Relaxed structures: Fm-3m CaF2(110) on F-43m ZnTe(110)

4 cells of CaF2(110) on 3 of ZnTe(110), with [1-10] along [1-1-2]; the film is strained by −2.9% and −2.9% in the plane and +2.7% along its normal. The learned potential PET-MAD placed the film on the substrate, for up to three pairs of terminations. DFT then relaxed up to 6 Å on each side of the interface, with the rest of the substrate held and the rest of the film rigid, and the same atoms of each slab alone.

The strained slab of Fm-3m CaF2(110) alone (40 Ca and 80 F atoms), relaxed in r2SCAN+rVV10:
120
Lattice="4.303 6.0853 0 -8.606 6.0853 0 0 0 32" pbc="T T F"
F 0.236 3.637 7.134
F -1.871 5.127 7.134
F -4.066 6.68 7.134
F 2.388 6.68 7.134
F -6.174 8.17 7.134
F 0.28 8.17 7.134
F -1.915 9.722 7.134
F -4.023 11.213 7.134
Ca -1.894 2.861 7.299
Ca -6.197 5.904 7.299
Ca 0.258 5.904 7.299
Ca -4.045 8.946 7.299
Ca 1.333 2.861 9.047
Ca -2.97 5.904 9.047
Ca 3.484 5.904 9.047
Ca -0.819 8.947 9.047
F -0.833 2.111 9.138
F -2.956 3.612 9.137
F -5.136 5.153 9.138
F 1.318 5.153 9.138
F -7.259 6.654 9.137
F -0.804 6.654 9.137
F -2.985 8.196 9.138
F -5.107 9.697 9.137
Ca -1.896 2.862 11.103
F 0.275 3.608 11.073
F -1.916 5.158 11.073
Ca -6.199 5.904 11.103
Ca 0.255 5.904 11.103
F -4.028 6.651 11.073
F 2.427 6.651 11.073
F -6.219 8.2 11.073
F 0.236 8.2 11.073
Ca -4.048 8.947 11.103
F -1.876 9.694 11.073
F -4.067 11.243 11.073
F -0.84 2.115 13.045
Ca 1.329 2.862 13.046
F -2.954 3.61 13.045
F -5.143 5.157 13.045
F 1.311 5.157 13.045
Ca -2.974 5.905 13.046
Ca 3.481 5.905 13.046
F -7.257 6.652 13.045
F -0.803 6.652 13.045
F -2.992 8.2 13.045
Ca -0.822 8.947 13.046
F -5.106 9.695 13.045
Ca -1.898 2.862 15.016
F 0.273 3.61 15.015
F -1.916 5.157 15.015
Ca -6.201 5.905 15.016
Ca 0.254 5.905 15.016
F -4.03 6.652 15.015
F 2.424 6.652 15.015
F -6.219 8.2 15.015
F 0.235 8.2 15.015
Ca -4.049 8.947 15.016
F -1.878 9.695 15.015
F -4.068 11.243 15.015
F -0.84 2.115 16.985
Ca 1.329 2.862 16.986
F -2.954 3.61 16.985
F -5.143 5.157 16.985
F 1.311 5.157 16.985
Ca -2.974 5.905 16.986
Ca 3.481 5.905 16.986
F -7.257 6.652 16.985
F -0.803 6.652 16.985
F -2.992 8.2 16.985
Ca -0.822 8.947 16.986
F -5.106 9.695 16.985
Ca -1.898 2.862 18.956
F 0.273 3.61 18.954
F -1.916 5.157 18.955
Ca -6.201 5.905 18.956
Ca 0.254 5.905 18.956
F -4.03 6.652 18.954
F 2.424 6.652 18.954
F -6.219 8.2 18.955
F 0.235 8.2 18.955
Ca -4.049 8.947 18.956
F -1.878 9.695 18.954
F -4.068 11.243 18.955
F -0.84 2.116 20.933
Ca 1.331 2.861 20.905
F -2.949 3.606 20.933
F -5.143 5.159 20.933
F 1.312 5.158 20.933
Ca -2.972 5.904 20.905
Ca 3.483 5.904 20.905
F -7.252 6.649 20.933
F -0.797 6.649 20.933
F -2.991 8.201 20.933
Ca -0.82 8.946 20.905
F -5.1 9.692 20.933
F 0.272 3.611 22.874
F -1.909 5.155 22.871
F -4.031 6.654 22.874
F 2.424 6.654 22.874
F -6.212 8.197 22.871
F 0.242 8.197 22.871
F -1.879 9.697 22.874
F -4.061 11.24 22.871
Ca -1.895 2.861 22.967
Ca -6.198 5.904 22.967
Ca 0.257 5.904 22.967
Ca -4.046 8.946 22.967
Ca 1.336 2.861 24.707
Ca -2.967 5.904 24.707
Ca 3.487 5.904 24.707
Ca -0.816 8.946 24.707
F -0.789 2.083 24.889
F -2.989 3.637 24.889
F -5.092 5.126 24.889
F 1.362 5.126 24.889
F -7.292 6.68 24.889
F -0.837 6.68 24.889
F -2.941 8.168 24.889
F -5.14 9.723 24.889
